Relaxed structures: amorphous Sn68Hf23Zn9 oxide

A learned potential made each cell by melting and quenching, and DFT then relaxed it at 0 K.

A cell of the glass, with its volume free (Hf8O65Sn23Zn3), relaxed in r2SCAN+rVV10:
99
Lattice="10.8578 0 0 0 10.8578 0 0 0 10.8578" pbc="T T T"
O 2.679 2.506 0.249
O 8.039 1.266 0.32
O 5.726 3.122 0.454
Hf 7.228 10.076 0.493
Sn 6.094 6.803 0.587
Sn 7.739 3.201 0.744
Sn 1.821 0.649 0.9
O 5.546 8.743 0.973
Sn 0.616 3.403 1.096
O 7.335 5.284 1.063
O 3.888 0.325 1.17
O 9.79 6.84 1.295
Sn 10.6 8.606 1.285
O 9.575 3.947 1.542
Hf 2.713 6.359 1.882
O 8.78 9.399 1.918
O 0.944 10.06 2.007
O 4.85 5.996 2.074
O 1.655 4.656 2.267
Sn 8.778 5.676 2.408
O 1.155 7.541 2.393
Sn 4.676 9.818 2.421
O 6.522 10.764 2.354
O 1.369 1.891 2.483
O 7.267 3.164 2.699
O 3.51 8.122 2.75
O 9.497 1.155 2.926
Zn 5.542 4.075 2.894
O 3.908 3.036 3.296
O 7.296 7.03 3.385
Sn 7.609 9.14 3.536
O 3.44 10.639 3.769
Sn 1.864 8.772 3.92
O 5.659 8.858 3.938
Sn 7.96 1.753 3.961
Sn 0.259 1.085 4.089
Sn 2.161 3.788 4.067
O 3.197 5.729 4.149
Hf 4.992 6.908 4.125
O 0.115 3.172 4.167
O 9.176 5.502 4.316
Sn 4.154 1.46 4.559
O 6.112 5.031 4.647
O 0.732 10.127 4.732
O 7.711 10.734 4.738
O 6.08 1.919 4.769
O 0.875 7.394 5.113
O 2.241 1.979 5.203
O 8.614 8.401 5.241
O 3.41 8.047 5.314
O 8.286 3.175 5.437
Sn 10.13 4.209 5.63
Hf 7.744 6.519 5.613
O 1.369 4.662 5.724
O 9.942 1.013 5.766
O 5.812 7.137 5.943
O 4.31 3.244 6.146
Sn 2.344 6.416 6.105
Sn 6.335 3.452 6.171
Sn 8.956 10.234 6.246
O 4.165 0.444 6.396
O 9.431 5.906 6.668
Zn 10.676 7.577 6.697
Zn 3.402 9.46 6.69
Sn 3.017 2.189 7.234
O 7.034 5.033 7.242
O 1.745 9.197 7.47
O 10.107 3.624 7.606
O 9.925 9.088 7.627
O 7.519 10.612 7.571
O 6.656 2.103 7.735
O 3.662 6.165 7.661
O 1.068 6.467 7.756
O 7.528 7.543 7.773
Sn 5.584 0.268 7.904
O 1.467 1.185 7.92
Hf 5.508 7.262 7.957
O 4.933 9.181 7.966
O 2.168 3.659 8.288
Sn 8.707 4.906 8.418
O 10.006 0.964 8.588
O 4.179 1.567 8.739
Hf 0.718 10.194 8.72
Sn 0.405 2.598 8.937
Hf 8.131 1.191 9.118
Sn 2.089 5.497 9.107
Sn 8.856 8.174 9.229
O 9.427 6.295 9.504
O 8.37 3.323 9.639
O 5.455 6.329 9.693
O 8.516 10.109 9.824
O 6.038 0.315 9.933
O 0.601 4.344 10.124
O 10.692 8.756 10.148
O 2.018 10.433 10.147
Hf 4.488 1.776 10.715
O 7.524 8.056 10.735
O 0.198 1.77 10.847
O 2.662 6.276 10.808

A cell of the glass, with its volume free (Hf8O67Sn24Zn3), relaxed in r2SCAN+rVV10:
102
Lattice="10.813 0 0 0 10.813 0 0 0 10.813" pbc="T T T"
O 0.262 8.978 0.279
O 6.803 3.058 0.398
O 1.822 3.83 0.436
O 9.597 4.632 0.388
O 3.116 9.544 0.514
Sn 5.5 7.251 0.613
O 6.878 0.42 0.745
O 3.303 6.698 0.681
O 6.767 5.719 0.905
O 3.294 1.225 1.026
O 4.323 4.267 1.023
Sn 9.279 8.316 0.979
O 7.212 8.412 1.307
Sn 8.267 2.006 1.414
Sn 2.982 2.919 1.948
O 10.221 2.757 1.974
O 9.232 10.041 2.097
Hf 5.945 4.113 2.237
O 4.758 8.025 2.314
Sn 9.626 4.781 2.45
Sn 7.131 10.132 2.386
O 9.277 6.879 2.537
Sn 3.305 9.499 2.535
O 7.934 3.818 2.56
O 1.944 7.886 2.574
O 4.825 2.442 2.723
Sn 3.362 6.487 2.826
O 2.676 4.627 3.002
O 7.482 1.204 3.159
O 1.805 10.582 3.244
O 5.173 5.664 3.308
O 5.23 10.451 3.31
Zn 10.628 10.218 3.366
O 1.954 2.438 3.741
O 0.252 5.151 3.695
Zn 0.741 7.047 3.871
O 7.491 9.228 4.114
Sn 5.708 1.606 4.308
O 10.431 8.464 4.436
O 6.154 3.556 4.499
O 3.747 8.613 4.524
Hf 8.498 7.464 4.553
Hf 1.76 4.218 4.815
O 2.447 6.342 4.818
Sn 1.94 0.744 5.003
O 8.591 5.543 4.967
Sn 5.657 9.08 4.979
O 10.707 0.267 5.178
O 6.472 7.221 5.159
O 3.955 0.978 5.385
Hf 5.381 5.312 5.372
O 6.44 0.322 5.843
O 3.641 4.137 5.767
O 1.637 2.405 6.232
O 1.918 9.771 6.177
Sn 10.759 9.274 6.346
O 8.878 2.685 6.43
O 0.233 4.461 6.373
Hf 2.875 7.88 6.354
O 8.907 8.268 6.376
Hf 8.456 4.646 6.736
O 4.457 6.633 6.68
O 6.56 4.895 6.831
O 0.993 7.286 6.828
O 4.695 9.252 6.829
Zn 8.055 0.971 6.951
Sn 4.76 0.423 7.247
Sn 10.716 2.477 7.233
O 5.417 2.371 7.311
Sn 3.495 3.156 7.518
O 10.086 0.675 7.822
O 2.994 1.252 8.042
Sn 0.636 5.656 8.043
O 9.444 5.998 7.956
O 6.947 9.14 8.066
O 2.471 4.703 8.29
Hf 5.306 7.592 8.295
O 10.388 9.001 8.311
Sn 8.651 7.987 8.421
O 3.231 7.941 8.506
O 7.305 1.085 8.738
O 10.791 3.667 8.849
O 7.815 3.924 8.84
O 7.119 6.716 8.827
O 1.681 9.971 9.222
O 4.928 0.332 9.324
Sn 6.249 2.721 9.261
O 4.335 3.376 9.398
O 4.898 6.111 9.666
Hf 10.533 10.607 9.697
O 1.297 6.35 9.832
Sn 6.76 10.246 9.809
Sn 2.949 0.493 10.061
Sn 8.031 5.405 10.143
O 5.45 8.705 10.113
O 8.68 9.606 10.087
O 1.049 1.344 10.151
Sn 3.247 5.033 10.236
Sn 2.037 8.194 10.212
O 9.179 7.055 10.275
O 9.416 1.484 10.637
Sn 0.045 2.983 10.781

A cell of the glass, with its volume free (Hf8O65Sn23Zn3), relaxed in r2SCAN+rVV10:
99
Lattice="10.7416 0 0 0 10.7416 0 0 0 10.7416" pbc="T T T"
O 7.658 4.035 0.067
O 1.96 5.972 0.084
Sn 8.18 7.455 0.137
Zn 9.737 1.356 0.212
O 9.797 6.256 0.21
O 0.344 3.443 0.323
O 5.273 0.169 0.434
O 9.049 9.169 0.686
O 2.874 1.297 0.806
Zn 9.446 4.376 0.862
Sn 5.984 4.776 0.911
O 5.145 2.966 1.084
Sn 7.166 10.336 1.1
O 4.373 6.35 1.162
Sn 0.265 9.319 1.26
O 7.025 6.422 1.419
Hf 3.568 10.222 1.516
Sn 1.384 2.371 1.617
O 10.376 1.357 2.109
O 2.737 3.867 2.079
Hf 2.107 5.808 2.089
O 1.251 7.769 2.139
O 1.749 10.312 2.393
O 7.084 8.731 2.461
Sn 5.445 7.446 2.555
O 8.795 3.916 2.679
O 7.759 0.413 2.828
O 4.49 9.152 2.829
Sn 4.414 3.07 3.036
O 5.513 4.768 3.03
O 0.327 5.559 3.026
O 4.099 1.036 3.068
Zn 8.772 2.051 3.158
O 10.212 9.502 3.151
O 3.343 6.538 3.467
O 1.485 2.131 3.606
O 9.139 7.305 3.903
Sn 0.427 7.627 3.98
Hf 8.305 9.439 3.957
Hf 0.757 0.242 4.067
Hf 9.301 5.191 4.113
O 6.019 2.33 4.325
O 5.828 7.11 4.469
Sn 5.096 0.525 4.706
O 3.432 3.902 4.716
O 9.545 0.715 4.754
Sn 4.404 5.699 4.929
O 6.487 9.884 4.935
O 1.127 9.152 5.145
O 10.657 4.166 5.182
Hf 1.609 3.15 5.447
O 8.076 3.781 5.382
O 1.224 6.48 5.421
O 1.785 1.05 5.707
O 3.932 9.964 5.75
O 8.831 9.319 5.949
O 9.187 6.044 6.199
O 3.869 7.231 6.194
Sn 5.443 8.565 6.174
Sn 6.347 3.02 6.271
O 4.627 1.699 6.36
O 5.404 4.825 6.536
O 6.888 7.256 6.713
Sn 1.944 7.752 6.707
Sn 9.225 0.712 6.752
O 10.385 2.394 6.916
Sn 9.421 4.198 6.937
Sn 3.066 0.53 7.173
Sn 8.825 7.755 7.153
O 7.544 1.666 7.259
O 2.076 3.456 7.272
O 6.046 9.809 7.644
O 2.26 9.408 7.786
O 10.713 7.796 7.865
O 7.58 4.245 7.971
Sn 6.322 5.922 8.128
O 9.567 10.243 8.264
O 1.434 1.018 8.4
O 2.275 6.675 8.443
O 10.657 4.8 8.49
O 4.965 7.556 8.597
Hf 0.96 2.972 8.879
O 8.042 6.943 8.928
Sn 0.663 9.949 8.932
O 3.964 0.401 8.978
O 5.675 2.622 8.982
O 9.577 2.392 9.29
Sn 7.596 2.585 9.359
Sn 5.175 9.534 9.375
Sn 0.49 6.48 9.475
O 2.694 3.24 9.814
O 5.278 5.354 9.765
Hf 3.681 6.779 9.983
Sn 4.212 2.07 10.191
O 0.765 8.389 10.233
O 6.656 8.807 10.553
O 0.483 0.12 10.721
O 7.84 1.039 10.684
O 3.683 8.773 10.669

A cell of the glass, with its volume free (Hf8O67Sn24Zn3), relaxed in r2SCAN+rVV10:
102
Lattice="10.768 0 0 0 10.768 0 0 0 10.768" pbc="T T T"
O 0.663 1.469 0.172
O 6.48 3.778 0.284
Hf 4.412 8.882 0.614
O 6.017 10.404 0.667
Sn 1.731 3.18 0.792
Sn 7.136 5.821 0.814
O 9.083 5.4 0.878
O 3.223 10.487 0.974
O 0.234 9.525 1.14
O 3.13 4.704 1.175
O 8.768 1.579 1.348
O 2.945 7.364 1.309
Zn 3.976 1.251 1.968
O 8.386 9.477 1.985
Sn 7.18 0.52 2.106
O 5.361 7.882 2.12
O 5.75 2.038 2.231
O 5.551 5.062 2.239
O 2.275 2.179 2.396
Sn 3.964 6.232 2.603
O 7.655 6.674 2.654
O 0.077 4.099 2.769
O 10.534 7.361 2.754
Sn 9.414 5.717 2.854
O 8.204 3.945 2.992
Sn 9.565 2.433 3.103
Hf 10.375 9.313 3.095
O 10.716 0.805 3.324
Sn 7.025 8.477 3.279
Sn 6.279 3.608 3.424
O 6.077 10.261 3.536
O 2.922 5.028 3.73
O 8.118 1.242 3.841
O 3.621 0.62 3.893
O 1.447 9.654 4.015
Sn 1.734 1.14 4.164
O 4.122 7.308 4.423
O 8.799 9.054 4.367
Hf 1.175 4.901 4.45
O 6.495 4.957 4.928
O 9.751 5.616 4.895
O 6.067 2.285 4.962
O 1.374 2.974 4.958
O 1.415 6.952 5.145
O 6.674 8.032 5.238
Sn 2.663 8.569 5.16
Sn 5.022 0.412 5.271
O 9.468 2.943 5.407
Sn 5.447 6.506 5.839
Sn 7.965 1.628 5.863
O 1.153 0.856 6.125
O 4.083 9.605 6.087
Sn 8.091 9.226 6.25
O 6.716 0.067 6.301
O 4.197 4.925 6.345
Zn 5.329 3.356 6.52
O 1.092 4.855 6.499
Hf 8.6 4.922 6.453
O 9.191 0.193 6.57
O 4.158 1.745 6.588
O 10.009 8.707 6.731
Hf 0.459 2.763 6.886
Sn 0.403 7.118 6.887
O 1.759 8.82 6.981
O 7.347 3.252 7.085
O 7.049 6.127 7.065
Hf 0.309 10.369 7.45
O 4.783 7.325 7.584
Sn 2.769 5.003 7.671
O 9.818 3.943 7.778
O 9.577 6.317 7.777
O 2.2 3.094 8.019
O 7.401 8.847 8.104
Zn 3.707 9.087 8.101
O 10.542 1.424 8.337
O 1.629 6.535 8.329
Sn 3.626 1.685 8.537
O 2.23 0.207 8.7
O 5.135 3.373 8.728
O 4.922 0.224 8.794
Hf 6.513 7.104 8.81
O 7.507 1.406 9.205
Sn 7.198 3.343 9.183
O 7.712 5.341 9.326
O 0.126 9.552 9.338
Hf 6.654 10.31 9.449
O 3.398 5.423 9.49
Sn 9.82 5.178 9.628
O 5.386 8.647 9.682
O 2.75 8.574 9.963
Sn 9.515 1.399 10.13
O 9.079 3.321 10.092
O 8.634 10.342 10.211
O 10.706 7.013 10.347
O 0.909 4.657 10.432
Sn 1.969 6.65 10.372
O 3.413 2.469 10.528
O 5.5 6.203 10.522
O 7.823 7.629 10.523
Sn 1.599 10.34 10.539
Sn 4.575 4.24 10.606
Sn 9.554 8.657 10.727

A cell of the glass, with its volume free (Hf8O65Sn23Zn3), relaxed in r2SCAN+rVV10:
99
Lattice="10.9027 0 0 0 10.9027 0 0 0 10.9027" pbc="T T T"
O 1.286 4.467 0.144
O 5.642 8.918 0.225
Sn 9.313 0.907 0.64
Zn 5.954 1.449 0.653
O 4.302 5.721 0.733
O 8.028 9.932 0.788
O 10.444 8.121 0.908
O 2.48 1.394 0.997
O 7.016 4.451 1.021
Sn 5.733 7.13 1.029
O 9.829 5.357 1.088
O 2.713 9.707 1.134
O 1.896 7.029 1.177
O 7.714 1.703 1.478
Sn 1.725 3.119 1.545
O 10.879 2.014 1.723
Sn 4.978 4.068 1.766
O 7.576 7.307 1.793
Hf 1.138 0.071 1.911
Sn 9.002 8.813 2.138
O 9.998 10.595 2.203
Sn 0.508 6.116 2.261
O 5.446 2.224 2.51
O 3.198 3.932 2.517
Hf 8.229 5.472 2.456
O 4.688 7.819 2.563
Sn 2.838 8.321 2.661
O 0.658 4.241 2.986
O 6.112 5.187 3.102
O 9.862 7.002 3.158
O 1.101 9.235 3.167
O 8.788 3.679 3.263
Hf 7.294 2.301 3.402
O 2.086 6.643 3.619
O 0.946 1.014 3.809
Hf 10.512 2.631 3.807
O 3.156 10.386 3.78
O 6.791 0.455 4.085
O 9.014 1.335 4.143
O 8.373 8.95 4.076
O 8.084 6.029 4.519
Sn 4.918 10.836 4.471
O 5.412 8.977 4.749
Sn 1.317 10.257 5.022
Sn 6.216 5.551 5.087
O 6.507 3.462 5.245
Sn 9.428 7.542 5.215
Sn 8.531 10.693 5.291
O 4.262 5.548 5.509
O 0.115 6.221 5.52
Sn 2.117 6.278 5.556
O 10.32 9.646 5.56
O 10.74 3.138 5.686
O 1.913 8.473 5.875
O 5.294 0.608 6.299
O 1.853 0.716 6.419
O 2.185 4.318 6.475
O 6.457 7.019 6.465
Sn 5.916 8.974 6.627
O 8.082 1.484 6.693
O 7.787 9.624 6.748
Zn 10.189 5.091 6.83
Sn 6.186 2.279 6.885
Hf 1.235 2.563 6.995
O 9.061 6.736 7.071
O 4.142 9.363 7.274
Sn 4.006 4.903 7.439
O 2.826 6.641 7.432
O 4.413 2.908 7.587
O 10.638 1.123 7.811
Hf 2.53 8.608 7.85
O 6.006 5.104 8.014
O 10.501 3.781 8.168
Hf 7.404 6.822 8.336
Sn 9 2.047 8.446
O 6.271 8.539 8.582
O 0.592 9.237 8.596
O 7.107 2.765 8.702
O 1.886 2.186 8.958
Sn 1.028 0.358 9.115
O 2.815 10.453 9.092
O 3.311 4.691 9.28
O 8.484 5.192 9.322
O 8.576 8.245 9.449
Zn 3.658 2.664 9.492
O 0.482 6.365 9.548
O 8.461 0.453 9.622
O 3.201 7.894 9.751
Sn 6.637 4.378 9.907
Sn 10.476 8.126 9.878
Hf 7.174 9.801 9.904
O 5.463 0.248 10.139
Sn 10.287 4.601 10.112
O 6.388 6.403 10.163
O 9.589 2.674 10.333
Sn 2.579 6.081 10.448
Sn 3.968 9.756 10.507
O 5.12 3.121 10.727
O 0.16 10.892 10.842

A cell of the glass, with its volume free (Hf8O65Sn23Zn3), relaxed in r2SCAN+rVV10:
99
Lattice="10.7862 0 0 0 10.7862 0 0 0 10.7862" pbc="T T T"
O 8.538 8.825 0.138
O 2.707 10.282 0.147
O 2.634 2.047 0.203
O 0.754 4.293 0.206
Sn 3.856 8.707 0.79
O 6.031 3.848 0.855
O 10.281 6.915 0.858
O 5.864 8.959 0.879
O 2.026 7.796 1.117
O 10.575 10.478 1.109
O 6.666 0.671 1.273
Zn 8.664 5.815 1.273
Sn 1.527 0.523 1.456
O 4.309 6.903 1.581
O 3.248 4.58 1.679
Sn 9.855 8.757 1.745
O 8.896 3.94 1.894
Sn 7.41 2.493 1.96
O 6.991 6.266 2.14
O 0.549 2.126 2.224
Hf 0.024 4.021 2.181
Hf 5.258 5.197 2.182
O 4.023 9.93 2.551
Sn 6.163 9.901 2.593
Hf 2.572 6.539 2.721
O 8.109 9.01 2.832
O 5.821 3.306 3.177
O 0.994 5.445 3.235
O 1.498 0.167 3.434
O 8.559 1.614 3.419
O 0.113 8.381 3.379
O 9.197 6.087 3.616
O 4.172 5.675 3.868
Sn 7.594 7.253 3.861
O 5.857 8.295 3.87
O 6.107 0.554 3.985
Hf 10.591 1.464 4.147
O 10.465 3.476 4.195
O 2.911 7.874 4.151
Sn 3.022 9.921 4.478
Sn 4.972 2.239 4.613
O 9.586 10.571 4.772
O 3.505 1.019 5.027
Sn 10.494 5.368 4.988
Hf 7.732 0.599 5.224
Sn 4.618 7.148 5.249
O 6.487 6.217 5.319
Sn 10.401 8.807 5.268
O 8.454 8.043 5.618
O 6.664 2.432 5.681
O 1.484 9.559 5.805
O 4.027 3.443 5.948
O 0.266 7.046 5.948
O 4.335 9.059 5.93
O 0.801 1.609 6.014
O 1.323 4.689 6.084
O 9.033 1.851 6.226
O 8.937 5.081 6.341
Sn 2.13 2.976 6.613
O 6.67 10.574 6.663
Sn 7.868 3.432 6.904
O 3.735 6.168 6.876
Sn 7.629 6.679 6.97
Zn 1.684 6.334 7.117
O 10.196 9.788 7.264
O 5.877 7.637 7.615
Zn 4.926 3.166 7.692
Hf 5.276 9.65 7.72
Hf 10.352 1.468 7.827
O 6.817 4.946 7.818
Sn 1.456 9.509 7.833
O 3.327 10.301 7.905
O 3.219 2.426 8.208
O 0.762 3.094 8.326
O 9.114 3.059 8.434
O 2.167 7.761 8.411
O 6.587 2.536 8.491
O 8.366 7.498 8.649
O 0.197 6.017 8.69
O 1.137 0.518 8.76
Sn 4.382 6.453 8.765
Sn 9.195 9.321 9.006
O 8.98 0.535 9.104
O 7.012 9.699 9.1
O 4.59 4.321 9.336
O 5.112 0.463 9.362
Sn 3.118 0.84 9.401
Sn 10.278 4.352 9.353
O 4.551 8.326 9.628
O 0.266 8.87 9.586
Sn 6.818 4.194 9.838
Sn 7.032 0.88 9.897
O 2.716 5.899 9.886
O 6.035 6.191 10.11
O 8.593 5.105 10.185
Hf 1.003 7.121 10.173
Sn 6.82 7.992 10.197
Sn 2.891 4.027 10.6
O 7.91 2.463 10.739
